Relaxed crystal structures

RbNb4O5F (P4/mmm), relaxed in r2SCAN:
{"group": "P4/mmm", "cell": {"a": 4.169, "c": 8.493}, "sites": [["Rb", "1a", 0, 0, 0], ["Nb", "2e", 0, 0.5, 0.5], ["Nb", "2h", 0.5, 0.5, 0.2642], ["O", "1b", 0, 0, 0.5], ["O", "4i", 0, 0.5, 0.2534], ["F", "1c", 0.5, 0.5, 0]]}

Hg2Nb4O5 (P4/mmm), relaxed in r2SCAN:
{"group": "P4/mmm", "cell": {"a": 4.126, "c": 10.142}, "sites": [["Hg", "1a", 0, 0, 0], ["Nb", "2e", 0, 0.5, 0.5], ["Nb", "2h", 0.5, 0.5, 0.2947], ["O", "1b", 0, 0, 0.5], ["O", "4i", 0, 0.5, 0.2947], ["Hg", "1c", 0.5, 0.5, 0]]}

BaNb4O5F (P4/mmm), relaxed in PBEsol:
{"group": "P4/mmm", "cell": {"a": 4.195, "c": 8.165}, "sites": [["Ba", "1a", 0, 0, 0], ["Nb", "2e", 0, 0.5, 0.5], ["Nb", "2h", 0.5, 0.5, 0.2682], ["O", "1b", 0, 0, 0.5], ["O", "4i", 0, 0.5, 0.241], ["F", "1c", 0.5, 0.5, 0]]}

Li3Hg3Nb2O4 (P-3m1), relaxed in r2SCAN:
{"group": "P-3m1", "cell": {"a": 2.975, "c": 20.455}, "sites": [["Li", "1a", 0, 0, 0], ["O", "2d", "1/3", "2/3", 0.0628], ["Nb", "2d", "2/3", "1/3", 0.1266], ["O", "2d", "1/3", "2/3", 0.1908], ["Li", "2c", 0, 0, 0.2523], ["Hg", "2d", "2/3", "1/3", 0.3609], ["Hg", "1b", 0, 0, 0.5]]}

Li2PdNbO2 (P-6m2), relaxed in r2SCAN:
{"group": "P-6m2", "cell": {"a": 2.87, "c": 9.397}, "sites": [["Nb", "1e", "2/3", "1/3", 0], ["O", "2h", "1/3", "2/3", 0.1421], ["Li", "2g", 0, 0, 0.2782], ["Pd", "1f", "2/3", "1/3", 0.5]]}

Li2PdNbO2 (P-6m2), relaxed in r2SCAN:
{"group": "P-6m2", "cell": {"a": 2.857, "c": 9.915}, "sites": [["Nb", "1e", "2/3", "1/3", 0], ["O", "2h", "1/3", "2/3", 0.1361], ["Li", "2g", 0, 0, 0.2615], ["Pd", "1b", 0, 0, 0.5]]}

Li2PtNbO2 (P-6m2), relaxed in r2SCAN:
{"group": "P-6m2", "cell": {"a": 2.855, "c": 9.404}, "sites": [["Nb", "1e", "2/3", "1/3", 0], ["O", "2h", "1/3", "2/3", 0.1423], ["Li", "2g", 0, 0, 0.2786], ["Pt", "1f", "2/3", "1/3", 0.5]]}

Rb2Nb4O5F2 (I4/mmm), relaxed in PBEsol:
{"group": "I4/mmm", "cell": {"a": 4.151, "c": 22.282}, "sites": [["Rb", "4e", 0, 0, 0.315], ["Nb", "4c", 0, 0.5, 0], ["Nb", "4e", 0, 0, 0.0897], ["O", "2b", 0, 0, 0.5], ["O", "8g", 0, 0.5, 0.0937], ["F", "4e", 0, 0, 0.1875]]}

Li2PtNbO2 (P-6m2), relaxed in PBEsol:
{"group": "P-6m2", "cell": {"a": 2.838, "c": 9.42}, "sites": [["Nb", "1e", "2/3", "1/3", 0], ["O", "2h", "1/3", "2/3", 0.1416], ["Li", "2g", 0, 0, 0.2772], ["Pt", "1f", "2/3", "1/3", 0.5]]}
